Relaxed surfaces of ZrHf2N4 (R-3m)

Miller indices refer to the conventional cell with roughly a = 3.4 Å, c = 25.4 Å. A slab's termination, or an adsorbate's site, needn't be the most stable one. Unless it was free, the lattice is the bulk crystal's, which may come from another functional.

A (0001) slab (4 Hf, 8 N and 2 Zr atoms), relaxed in r2SCAN:
14
Lattice="3.4122 0 0 -1.7061 2.955 0 0 0 30.0492" pbc="T T F"
N 0 0 7.419
Hf 1.706 0.985 8.037
N 0 1.97 9.689
Zr 0 0 10.828
N 1.706 0.985 11.972
Hf 0 1.97 13.641
N 0 0 14.156
N 0 1.97 15.893
Hf 0 0 16.408
N 1.706 0.985 18.077
Zr 0 1.97 19.221
N 0 0 20.361
Hf 1.706 0.985 22.012
N 0 1.97 22.63
